Relaxed surfaces of MgGa2O4 (Fd-3m)

Miller indices refer to the conventional cell with roughly a = 8.3 Å. A slab's termination, or an adsorbate's site, needn't be the most stable one. Unless it was free, the lattice is the bulk crystal's, which may come from another functional.

A (100) slab with H added as an adsorbate (Ga16HMg8O32), relaxed in r2SCAN with the first 29 atoms held:
57
Lattice="8.3393 0 0 0 8.3393 0 0 0 22.6593" pbc="T T F"
Mg 8.032 0.298 6.49
O 1.954 0.197 6.775
O 3.977 1.892 6.813
O 6.452 4.365 6.813
O 8.137 6.409 6.767
Ga 4.085 0.037 7.02
Ga 2.102 2.112 7.027
O 0.062 2.158 6.985
O 1.852 4.043 6.997
Ga 8.302 4.242 7.023
Ga 6.227 6.241 7.023
O 4.298 6.485 7
O 6.171 8.282 6.989
Mg 5.219 3.121 7.801
Mg 1.161 7.178 7.955
O 1.991 2.179 8.943
O 0.094 4.076 8.943
O 6.16 6.349 8.943
O 4.264 8.245 8.943
Ga 6.255 0 9.037
Ga 0 2.085 9.037
Ga 2.085 4.17 9.037
Ga 4.17 6.255 9.037
O 8.245 0.094 9.131
O 6.349 1.991 9.131
O 4.076 4.264 9.131
O 2.179 6.16 9.131
Mg 3.127 1.042 10.08
Mg 7.297 5.212 10.08
O 6.377 0.14 11.007
Ga 0.006 0.034 11.136
O 8.254 2.025 11.07
Ga 6.274 2.106 11.059
Ga 4.146 4.131 11.104
O 2.169 4.253 11.07
Ga 2.054 6.236 11.136
O 4.286 2.15 11.245
O 6.137 4.054 11.195
O 4.065 6.147 11.171
O 0.072 6.352 11.19
O 1.973 8.22 11.166
Mg 5.287 7.459 12.161
Mg 1.013 3.168 12.351
Ga 2.026 0.034 13.119
Ga 6.28 4.249 13.117
Ga 8.218 6.269 13.132
O 0.069 8.171 13.143
Ga 4.035 1.976 13.185
O 6.162 2.158 13.168
O 4.333 3.994 13.237
O 1.968 6.362 13.191
O 2.166 1.908 13.325
O 6.135 6.138 13.346
O 8.129 4.396 13.352
O 3.968 8.318 13.361
H 6.803 1.554 13.584
Mg 3.83 5.885 13.655

A (100) slab with H added as an adsorbate (Ga16HMg8O32, net moment 1 μB), relaxed in r2SCAN with the first 29 atoms held:
57
Lattice="8.3393 0 0 0 8.3393 0 0 0 22.6593" pbc="T T F"
Mg 8.032 0.298 6.49
O 1.954 0.197 6.775
O 3.977 1.892 6.813
O 6.452 4.365 6.813
O 8.137 6.409 6.767
Ga 4.085 0.037 7.02
Ga 2.102 2.112 7.027
O 0.062 2.158 6.985
O 1.852 4.043 6.997
Ga 8.302 4.242 7.023
Ga 6.227 6.241 7.023
O 4.298 6.485 7
O 6.171 8.282 6.989
Mg 5.219 3.121 7.801
Mg 1.161 7.178 7.955
O 1.991 2.179 8.943
O 0.094 4.076 8.943
O 6.16 6.349 8.943
O 4.264 8.245 8.943
Ga 6.255 0 9.037
Ga 0 2.085 9.037
Ga 2.085 4.17 9.037
Ga 4.17 6.255 9.037
O 8.245 0.094 9.131
O 6.349 1.991 9.131
O 4.076 4.264 9.131
O 2.179 6.16 9.131
Mg 3.127 1.042 10.08
Mg 7.297 5.212 10.08
O 6.334 0.106 11.046
O 8.234 2.006 11.046
Ga 6.257 2.082 11.068
Ga 4.162 4.178 11.098
O 2.179 4.255 11.062
Ga 2.091 6.248 11.141
O 4.084 6.16 11.062
Ga 8.327 0.012 11.156
O 4.285 2.194 11.19
O 6.145 4.054 11.19
O 0.109 6.353 11.159
O 1.986 8.23 11.159
Mg 0.985 3.146 12.288
Mg 5.193 7.354 12.286
Ga 2.075 0.074 13.107
Ga 4.033 2.033 13.101
Ga 6.306 4.307 13.101
Ga 8.266 6.264 13.107
O 0.146 8.193 13.133
O 6.14 2.198 13.161
O 4.339 4.001 13.208
O 1.987 6.352 13.165
O 3.983 0.163 13.322
O 2.172 1.985 13.298
O 8.176 4.356 13.324
O 6.354 6.168 13.295
H 6.756 1.582 13.591
Mg 3.141 5.2 14.263

A (100) slab with H added as an adsorbate (Ga16HMg8O32, net moment 1 μB), relaxed in HSE06+D4 with the first 29 atoms held:
57
Lattice="8.3393 0 0 0 8.3393 0 0 0 22.6593" pbc="T T F"
Mg 8.032 0.298 6.49
O 1.954 0.197 6.775
O 3.977 1.892 6.813
O 6.452 4.365 6.813
O 8.137 6.409 6.767
Ga 4.085 0.037 7.02
Ga 2.102 2.112 7.027
O 0.062 2.158 6.985
O 1.852 4.043 6.997
Ga 8.302 4.242 7.023
Ga 6.227 6.241 7.023
O 4.298 6.485 7
O 6.171 8.282 6.989
Mg 5.219 3.121 7.801
Mg 1.161 7.178 7.955
O 1.991 2.179 8.943
O 0.094 4.076 8.943
O 6.16 6.349 8.943
O 4.264 8.245 8.943
Ga 6.255 0 9.037
Ga 0 2.085 9.037
Ga 2.085 4.17 9.037
Ga 4.17 6.255 9.037
O 8.245 0.094 9.131
O 6.349 1.991 9.131
O 4.076 4.264 9.131
O 2.179 6.16 9.131
Mg 3.127 1.042 10.08
Mg 7.297 5.212 10.08
O 6.334 0.108 11.028
O 8.232 2.006 11.028
Ga 6.257 2.083 11.048
O 2.179 4.255 11.042
O 4.084 6.159 11.043
Ga 8.326 0.014 11.128
Ga 4.162 4.177 11.076
Ga 2.091 6.248 11.114
O 0.113 6.355 11.126
O 1.984 8.227 11.126
O 4.288 2.196 11.157
O 6.143 4.052 11.157
Mg 0.984 3.146 12.252
Mg 5.193 7.356 12.252
Ga 2.075 0.073 13.057
Ga 4.026 2.032 13.051
O 6.137 2.202 13.122
Ga 6.307 4.313 13.051
Ga 8.266 6.264 13.057
O 1.988 6.352 13.118
O 0.153 8.186 13.09
O 2.171 1.981 13.243
O 4.338 4.001 13.157
O 6.358 6.169 13.242
O 3.98 0.166 13.27
O 8.173 4.359 13.271
H 6.747 1.592 13.559
Mg 3.14 5.2 14.207
